Relaxed structures from a DFT study of a proton bound to O at the 180° domain wall on (010) in polar orthorhombic (Pca21) ZrO2

They can include metastable forms and reference structures, such as a clean host or a free molecule. Learned potentials proposed many of the starting structures, and made any amorphous part.

The defect with the wall at one place (HO112Zr56, charge +1), relaxed in r2SCAN+rVV10:
169
Lattice="5.0826 5.2714 0 -5.0826 5.2714 0 0.0007 0.0002 35.3542" pbc="T T T"
O -1.232 1.374 0.217
O -3.774 6.53 0.219
O 1.309 6.53 0.219
O -1.232 6.646 0.217
Zr 0.066 2.811 1.153
Zr -2.475 5.096 1.155
Zr 2.607 5.096 1.155
Zr 0.066 8.083 1.153
O -3.127 3.312 2.128
O 1.956 3.312 2.128
O -0.584 4.6 2.128
O -0.585 9.871 2.128
O -0.572 1.968 2.9
O -3.112 5.947 2.901
O 1.97 5.946 2.901
O -0.572 7.239 2.9
Zr 0.086 0.175 3.853
Zr 0.086 5.447 3.854
Zr -2.455 7.742 3.855
Zr 2.628 7.742 3.855
O -1.189 3.88 4.839
O -3.73 4.041 4.839
O 1.353 4.041 4.839
O -1.189 9.151 4.84
O -1.18 1.239 5.244
O 1.361 1.411 5.244
O -1.18 6.51 5.244
O 1.361 6.683 5.244
Zr 0.078 2.809 6.196
Zr -2.464 5.116 6.198
Zr 2.619 5.116 6.198
Zr 0.078 8.08 6.197
O -3.159 3.344 7.208
O 1.923 3.345 7.209
O -0.618 4.584 7.208
O -0.617 9.855 7.209
O -0.603 1.96 7.933
O -3.145 5.973 7.933
O 1.938 5.973 7.932
O -0.604 7.23 7.932
Zr 0.086 0.178 8.896
Zr 0.086 5.449 8.893
Zr -2.457 7.755 8.896
Zr 2.628 7.756 8.896
O -1.191 3.88 9.907
O -3.732 4.058 9.904
O 1.352 4.058 9.905
O -1.19 9.149 9.906
O -1.172 1.237 10.296
O 1.371 1.427 10.3
O -1.171 6.51 10.294
O 1.369 6.699 10.294
Zr -2.455 5.129 11.246
Zr 2.62 5.127 11.244
Zr 0.077 8.08 11.242
Zr 0.081 2.815 11.252
O -3.178 3.364 12.267
O 1.916 3.358 12.281
O -0.625 4.584 12.281
O -0.628 9.848 12.282
O -0.601 1.953 12.982
O -3.14 5.981 12.998
O 1.933 5.978 12.98
O -0.602 7.226 12.991
Zr 0.115 0.164 13.937
Zr -2.433 7.767 13.941
Zr 2.623 7.765 13.92
Zr 0.098 5.449 13.966
O -1.194 3.875 14.944
O -3.714 4.071 14.975
O 1.363 4.07 15.014
O -1.174 9.134 14.984
O -1.153 1.24 15.323
O 1.397 6.713 15.336
O 1.403 1.46 15.401
O -1.155 6.503 15.381
Zr 0.002 2.799 16.285
Zr -2.436 5.094 16.338
Zr 2.677 5.181 16.29
Zr 0.125 8.074 16.346
H 2.363 2.518 16.737
O 2.05 3.245 17.304
O -3.092 3.309 17.326
O -0.553 4.549 17.323
O -0.564 9.853 17.324
O -0.584 1.918 18.021
O 1.957 5.906 18.029
O -3.09 5.98 18.064
O -0.58 7.198 18.062
Zr 0.129 0.141 19.043
Zr 0.117 5.415 19.049
Zr 2.666 7.718 19.058
Zr -2.385 7.679 19.206
O -1.137 3.842 20.015
O -3.671 4.016 20.012
O 1.414 3.993 19.978
O -1.119 9.112 20.039
O -1.145 1.209 20.399
O -1.143 6.482 20.447
O 1.395 6.638 20.407
O -3.691 6.623 20.462
Zr 0.115 2.783 21.421
Zr -2.42 5.059 21.436
Zr 2.672 5.085 21.417
Zr 0.151 8.059 21.436
O 2.009 3.284 22.343
O -3.069 3.278 22.364
O -0.53 4.575 22.359
O -0.53 9.854 22.366
O -0.564 1.936 23.128
O -3.092 5.92 23.145
O 1.98 5.927 23.126
O -0.557 7.214 23.136
Zr 0.088 0.155 24.129
Zr 0.085 5.428 24.126
Zr -2.455 7.714 24.121
Zr 2.63 7.705 24.139
O 1.323 3.874 25.038
O -1.219 3.996 25.041
O 1.323 9.141 25.043
O -1.219 9.269 25.043
O -1.192 1.245 25.488
O -1.193 6.518 25.486
O -3.734 6.63 25.487
O 1.349 6.623 25.487
Zr 0.052 2.799 26.447
Zr -2.492 5.079 26.447
Zr 2.592 5.075 26.449
Zr 0.048 8.067 26.446
O -1.848 3.289 27.392
O -4.392 4.59 27.391
O 0.693 4.588 27.392
O -1.849 8.559 27.394
O 0.689 1.947 28.17
O -1.853 5.933 28.17
O 3.23 5.934 28.17
O 0.69 7.218 28.169
Zr 0.03 0.158 29.147
Zr 0.03 5.429 29.148
Zr 2.571 7.726 29.148
Zr -2.512 7.725 29.15
O 1.294 3.866 30.098
O -1.248 4.021 30.098
O 3.834 4.02 30.098
O 1.294 9.137 30.098
O -1.242 1.383 30.515
O -3.784 6.504 30.516
O 1.299 6.504 30.515
O -1.242 6.654 30.516
Zr 0.025 2.799 31.485
Zr -2.516 5.091 31.487
Zr 2.567 5.092 31.487
Zr 0.025 8.071 31.485
O -1.863 3.3 32.444
O -4.405 4.594 32.443
O 0.677 4.594 32.443
O -1.863 8.571 32.444
O 0.687 1.959 33.221
O -1.855 5.937 33.221
O 3.227 5.937 33.221
O 0.687 7.231 33.221
Zr 0.039 0.173 34.186
Zr 0.039 5.444 34.186
Zr -2.502 7.728 34.188
Zr 2.58 7.728 34.188
O -1.205 3.894 35.129
O -3.746 4.009 35.128
O 1.337 4.009 35.128
O -1.205 9.166 35.129
